Relaxed structures: Fm-3m Pt(100) on Cmcm Sr3Sn2O7(100)

4 cells of Pt(100) on 1 of Sr3Sn2O7(100), with [01-1] along [001]; the film is strained by +4.0% and +2.6% in the plane and −5.7% along its normal. The learned potential PET-MAD placed the film on the substrate, for up to three pairs of terminations. DFT then relaxed up to 6 Å on each side of the interface, with the rest of the substrate held and the rest of the film rigid, and the same atoms of each slab alone.

The interface (O28Pt24Sn8Sr12), relaxed in r2SCAN+rVV10:
72
Lattice="5.7091 0 0 0 5.7909 0 0 0 43.2" pbc="T T F"
O 1.438 1.78 6.627
O 4.27 4.007 6.627
Sr 4.271 1.554 6.847
Sr 1.43 4.234 6.849
O 5.701 0.005 8.371
O 2.845 5.782 8.385
Sn 1.426 1.437 8.626
Sn 4.282 4.35 8.626
O 0.005 2.9 8.936
O 2.86 2.887 8.944
O 1.421 1.052 10.645
O 4.282 4.738 10.645
Sr 4.281 1.466 10.656
Sr 1.431 4.325 10.654
O 0 2.896 12.366
O 2.854 2.896 12.366
Sn 1.427 1.442 12.661
Sn 4.282 4.349 12.661
O 0 0 12.904
O 2.854 0 12.904
Sr 4.282 1.51 14.477
Sr 1.427 4.281 14.477
O 1.427 1.758 14.688
O 4.282 4.033 14.688
O 4.282 1.137 16.86
O 1.427 4.654 16.86
Sr 1.427 1.386 17.071
Sr 4.282 4.405 17.071
O 0 2.896 18.644
O 2.854 2.896 18.644
Sn 4.282 1.453 18.886
Sn 1.427 4.338 18.886
O 0 0 19.182
O 2.854 0 19.182
Sr 1.464 1.435 20.902
O 4.244 1.823 20.904
O 1.391 3.966 20.904
Sr 4.319 4.354 20.901
O 0.086 0.11 22.648
O 2.941 5.679 22.649
Sn 4.253 1.46 22.922
Sn 1.399 4.328 22.923
O 2.701 2.763 23.132
O 5.555 3.025 23.131
Sr 1.3 1.37 24.724
Sr 4.155 4.419 24.724
O 1.49 4.663 24.95
O 4.347 1.122 24.95
Pt 4.311 1.476 27.134
Pt 1.457 4.284 27.134
Pt 1.497 1.441 27.531
Pt 4.351 4.312 27.53
Pt 0.071 2.877 29.223
Pt 2.924 2.878 29.223
Pt 0.066 5.775 29.216
Pt 2.922 5.769 29.216
Pt 1.498 1.429 31.059
Pt 4.352 1.43 31.087
Pt 1.497 4.324 31.087
Pt 4.353 4.324 31.059
Pt 0.07 2.876 32.915
Pt 2.924 2.876 32.915
Pt 0.07 5.772 32.915
Pt 2.924 5.772 32.915
Pt 1.5 1.428 34.768
Pt 4.354 1.428 34.768
Pt 1.5 4.324 34.768
Pt 4.354 4.324 34.768
Pt 0.074 2.878 36.574
Pt 2.929 2.878 36.574
Pt 0.074 5.773 36.574
Pt 2.929 5.773 36.574

The strained slab of Fm-3m Pt(100) alone (Pt24), relaxed in r2SCAN+rVV10:
24
Lattice="5.7091 0 0 0 5.7909 0 0 0 22.4" pbc="T T F"
Pt 1.488 1.415 6.629
Pt 4.343 1.415 6.629
Pt 1.489 4.308 6.629
Pt 4.343 4.308 6.629
Pt 0.061 2.861 8.445
Pt 2.915 2.861 8.445
Pt 0.061 5.757 8.443
Pt 2.915 5.757 8.443
Pt 1.487 1.413 10.283
Pt 4.341 1.413 10.283
Pt 1.487 4.309 10.283
Pt 4.341 4.309 10.283
Pt 0.059 2.861 12.127
Pt 2.914 2.861 12.127
Pt 0.059 5.756 12.127
Pt 2.914 5.756 12.127
Pt 1.489 1.413 13.981
Pt 4.344 1.413 13.981
Pt 1.489 4.308 13.981
Pt 4.344 4.308 13.981
Pt 0.064 2.863 15.787
Pt 2.918 2.863 15.787
Pt 0.064 5.758 15.787
Pt 2.918 5.758 15.787
